Relaxed crystal structures

Li2MgZnP2 (P-4m2), relaxed in LAK:
{"group": "P-4m2", "cell": {"a": 4.155, "c": 5.883}, "sites": [["Zn", "1a", 0, 0, 0], ["Mg", "1c", 0.5, 0.5, 0.5], ["Li", "1d", 0, 0, 0.5], ["Li", "1b", 0.5, 0.5, 0], ["P", "2g", 0, 0.5, 0.2435]]}

SrMgZnP2 (P3m1), relaxed in LAK:
{"group": "P3m1", "cell": {"a": 4.217, "c": 7.21}, "sites": [["Sr", "1a", 0, 0, 0], ["Zn", "1b", "1/3", "2/3", 0.6282], ["Mg", "1c", "2/3", "1/3", 0.3784], ["P", "1b", "1/3", "2/3", 0.2732], ["P", "1c", "2/3", "1/3", 0.7323]]}

Sr2Mg3ZnP4 (P-3m1), relaxed in LAK:
{"group": "P-3m1", "cell": {"a": 8.516, "c": 7.252}, "sites": [["Sr", "1a", 0, 0, 0], ["Sr", "3e", 0.5, 0, 0], ["Zn", "2d", "1/3", "2/3", 0.3671], ["Mg", "6i", 0.1687, 0.8313, 0.6247], ["P", "2d", "1/3", "2/3", 0.7291], ["P", "6i", 0.1688, 0.8312, 0.2684]]}

Ba2Mg3ZnP4 (P-3m1), relaxed in LAK:
{"group": "P-3m1", "cell": {"a": 8.669, "c": 7.61}, "sites": [["Ba", "1a", 0, 0, 0], ["Ba", "3e", 0.5, 0, 0], ["Zn", "2d", "1/3", "2/3", 0.3742], ["Mg", "6i", 0.1688, 0.8312, 0.6186], ["P", "2d", "1/3", "2/3", 0.7152], ["P", "6i", 0.1688, 0.8312, 0.2802]]}

BaMgZnP2 (Pnma), relaxed in r2SCAN:
{"group": "Pnma", "cell": {"a": 10.012, "b": 4.181, "c": 10.795}, "sites": [["Ba", "4c", 0.2389, 0.25, 0.3239], ["Zn", "4c", 0.0485, 0.25, 0.6117], ["Mg", "4c", 0.0967, 0.25, 0.0503], ["P", "4c", 0.4876, 0.25, 0.667], ["P", "4c", 0.3522, 0.25, 0.0388]]}

Sr4Mg3Zn5P8 (P3m1), relaxed in LAK:
{"group": "P3m1", "cell": {"a": 8.392, "c": 7.2}, "sites": [["Sr", "1a", 0, 0, 0], ["Sr", "3d", 0.499, 0.501, 0.0007], ["Zn", "1b", "1/3", "2/3", 0.3686], ["Mg", "3d", 0.8326, 0.1674, 0.3799], ["Zn", "1c", "2/3", "1/3", 0.6315], ["Zn", "3d", 0.1679, 0.8321, 0.6282], ["P", "1c", "2/3", "1/3", 0.2725], ["P", "3d", 0.1688, 0.8312, 0.2747], ["P", "1b", "1/3", "2/3", 0.7246], ["P", "3d", 0.8333, 0.1667, 0.7331]]}

CaMg5Zn3P6 (P31m), relaxed in r2SCAN:
{"group": "P31m", "cell": {"a": 7.008, "c": 6.678}, "sites": [["Ca", "1a", 0, 0, 0], ["Mg", "2b", "1/3", "2/3", 0.023], ["Zn", "3c", 0.3345, 0, 0.6455], ["Mg", "3c", 0.6693, 0, 0.3776], ["P", "3c", 0.339, 0, 0.25], ["P", "3c", 0.6605, 0, 0.7595]]}

CaMg4Zn4P6 (P-3m1), relaxed in r2SCAN:
{"group": "P-3m1", "cell": {"a": 4.02, "c": 19.791}, "sites": [["Ca", "1a", 0, 0, 0], ["Mg", "2c", 0, 0, 0.3383], ["Mg", "2d", "1/3", "2/3", 0.2196], ["Zn", "2d", "1/3", "2/3", 0.8705], ["Zn", "2d", "1/3", "2/3", 0.5436], ["P", "2d", "1/3", "2/3", 0.0906], ["P", "2d", "1/3", "2/3", 0.7385], ["P", "2d", "1/3", "2/3", 0.4173]]}

Mg2ZnP2 (P21/m), relaxed in LAK:
{"group": "P2_1/m", "cell": {"a": 7.342, "b": 3.951, "c": 6.61, "beta": 84.93}, "sites": [["Mg", "2e", 0.7943, 0.25, 0.0435], ["Zn", "2e", 0.0755, 0.25, 0.624], ["Mg", "2e", 0.4204, 0.25, 0.3471], ["P", "2e", 0.0966, 0.25, 0.2391], ["P", "2e", 0.3765, 0.25, 0.747]]}

Ca2Mg3ZnP4 (P-3m1), relaxed in LAK:
{"group": "P-3m1", "cell": {"a": 8.37, "c": 6.937}, "sites": [["Ca", "1a", 0, 0, 0], ["Ca", "3e", 0.5, 0, 0], ["Zn", "2d", "1/3", "2/3", 0.3641], ["Mg", "6i", 0.1685, 0.8315, 0.6308], ["P", "2d", "1/3", "2/3", 0.7432], ["P", "6i", 0.1689, 0.8311, 0.2565]]}

Sr2Mg3ZnP4 (P3m1), relaxed in LAK:
{"group": "P3m1", "cell": {"a": 4.259, "c": 14.49}, "sites": [["Sr", "1a", 0, 0, 0], ["Sr", "1a", 0, 0, 0.4953], ["Zn", "1b", "1/3", "2/3", 0.3109], ["Mg", "1c", "2/3", "1/3", 0.1871], ["Mg", "1c", "2/3", "1/3", 0.6838], ["Mg", "1b", "1/3", "2/3", 0.812], ["P", "1b", "1/3", "2/3", 0.135], ["P", "1c", "2/3", "1/3", 0.3628], ["P", "1b", "1/3", "2/3", 0.6311], ["P", "1c", "2/3", "1/3", 0.8653]]}

Sr2Mg3ZnP4 (C2/m), relaxed in LAK:
{"group": "C2/m", "cell": {"a": 14.755, "b": 8.522, "c": 7.245, "beta": 90.12}, "sites": [["Sr", "4i", 0.2491, 0, 0.0023], ["Sr", "4g", 0, 0.2474, 0], ["Zn", "4i", 0.0831, 0, 0.3713], ["Mg", "4i", 0.5829, 0, 0.3718], ["Mg", "8j", 0.3346, 0.2516, 0.3753], ["P", "4i", 0.0802, 0, 0.726], ["P", "4i", 0.5836, 0, 0.7328], ["P", "8j", 0.3341, 0.2533, 0.732]]}

Sr2Mg3ZnP4 (Pm), relaxed in LAK:
{"group": "Pm", "cell": {"a": 7.379, "b": 4.256, "c": 7.248, "beta": 89.98}, "sites": [["Sr", "1a", 0, 0, 0], ["Sr", "1b", 0.4965, 0.5, -0.0023], ["Zn", "1a", 0.3331, 0, 0.6275], ["Mg", "1b", 0.8305, 0.5, 0.6256], ["Mg", "1a", 0.6622, 0, 0.3726], ["Mg", "1b", 0.1676, 0.5, 0.3759], ["P", "1a", 0.3311, 0, 0.2711], ["P", "1b", 0.832, 0.5, 0.2669], ["P", "1a", 0.6602, 0, 0.7311], ["P", "1b", 0.1692, 0.5, 0.7304]]}
